Relaxed structures: LaScO3/PbHfO3 on LaScO3(001)

Each layer is strained to the substrate's lattice, and an alloy is one ordered cell. In a superlattice, the layers' middles were held while the interfaces relaxed.

Bulk PbHfO3, strained in its (001) plane, started from a⁻a⁻c⁻ tilts (PbHfO3), relaxed in r2SCAN:
{"group": "C2/c", "cell": {"a": 10.103, "b": 5.733, "c": 5.733, "beta": 124.25}, "sites": [["Hf", "4d", 0.25, 0.25, 0.5], ["O", "4e", 0, 0.2915, 0.25], ["O", "8f", 0.2339, 0.0484, 0.1858], ["Pb", "4e", 0, 0.2606, 0.75]]}

A superlattice of the two layers (13 Hf, 11 La, 72 O, 13 Pb and 11 Sc atoms), relaxed in r2SCAN:
120
Lattice="5.733 0 0 0 5.733 0 0 0 49.3105" pbc="T T T"
O 4.104 1.267 0.456
O 4.481 4.103 0.467
O 0.528 0.155 2.045
La 5.693 2.623 2.042
O 2.351 3.01 2.027
La 2.899 5.518 2.04
O 4.047 1.175 3.649
O 4.557 4.033 3.652
Sc 2.881 2.867 4.069
Sc 5.726 5.727 4.056
O 1.179 1.698 4.462
O 1.696 4.562 4.458
La 2.814 0.227 6.077
O 3.429 2.69 6.08
La 0.056 3.094 6.076
O 5.172 5.555 6.08
O 1.182 1.691 7.674
O 1.684 4.558 7.674
Sc 0 0 8.098
Sc 2.866 2.866 8.098
O 4.049 1.175 8.521
O 4.551 4.042 8.521
O 0.564 0.175 10.122
La 5.678 2.637 10.122
O 2.303 3.042 10.122
La 2.922 5.503 10.122
O 4.049 1.175 11.723
O 4.551 4.042 11.723
Sc 0 0 12.146
Sc 2.866 2.866 12.146
O 1.182 1.691 12.57
O 1.684 4.558 12.57
La 2.811 0.23 14.171
O 3.43 2.691 14.171
La 0.055 3.096 14.171
O 5.169 5.558 14.171
O 1.178 1.694 15.769
O 1.685 4.56 15.776
Sc 5.727 0.004 16.195
Sc 2.868 2.862 16.195
O 4.039 1.168 16.612
O 4.548 4.044 16.623
O 0.551 0.173 18.216
La 5.682 2.649 18.236
O 2.32 3.033 18.216
La 2.911 5.492 18.218
O 4.044 1.189 19.805
O 4.539 4.044 19.878
Sc 5.73 0.017 20.233
Sc 2.843 2.834 20.243
O 1.085 1.768 20.579
O 1.638 4.525 20.58
Pb 2.819 0.068 22.178
La 0.026 3.104 22.21
O 3.358 2.859 22.32
O 5.323 5.586 22.32
O 1.163 1.7 23.995
O 1.571 4.458 23.994
Hf 5.717 0.045 24.349
Hf 2.869 2.872 24.337
O 4.526 4.073 24.607
O 4.067 1.222 24.664
O 2.519 2.911 26.428
Pb 5.706 2.877 26.423
O 0.355 5.72 26.429
Pb 2.897 5.681 26.465
O 4.063 1.202 28.259
O 4.526 4.079 28.258
Hf 0.01 0.016 28.506
Hf 2.856 2.874 28.504
O 1.206 1.663 28.759
O 1.661 4.531 28.765
Pb 2.869 0.09 30.598
O 3.206 2.827 30.588
Pb 5.728 2.966 30.598
O 5.397 5.685 30.588
O 1.195 1.67 32.432
O 1.671 4.536 32.432
Hf 0 0 32.669
Hf 2.866 2.866 32.669
O 4.062 1.197 32.906
O 4.538 4.063 32.906
O 0.332 0.041 34.749
Pb 0.002 2.783 34.749
O 2.535 2.907 34.749
Pb 2.864 5.65 34.749
O 4.062 1.197 36.593
O 4.538 4.063 36.593
Hf 0 0 36.829
Hf 2.866 2.866 36.829
O 1.195 1.67 37.066
O 1.671 4.536 37.066
Pb 2.869 0.083 38.91
O 3.198 2.826 38.91
Pb 5.731 2.95 38.91
O 5.401 5.692 38.91
O 1.188 1.678 40.75
O 1.678 4.545 40.748
Hf 2.867 2.863 40.985
Hf 0 5.725 40.99
O 4.067 1.204 41.223
O 4.532 4.069 41.22
O 0.346 0.078 43.061
Pb 0 2.715 43.062
O 2.521 2.934 43.06
Pb 2.861 5.606 43.065
O 4.118 1.257 44.867
O 4.487 4.117 44.882
Hf 2.876 2.841 45.124
Hf 5.723 5.694 45.15
O 1.209 1.669 45.354
O 1.676 4.544 45.364
O 5.437 0.157 47.214
Pb 0.036 2.634 47.22
O 3.152 2.947 47.229
Pb 2.822 5.597 47.22
O 1.16 1.736 49.126
O 1.759 4.608 49.124
Hf 2.86 2.839 49.283
Sc 0.02 5.682 49.3
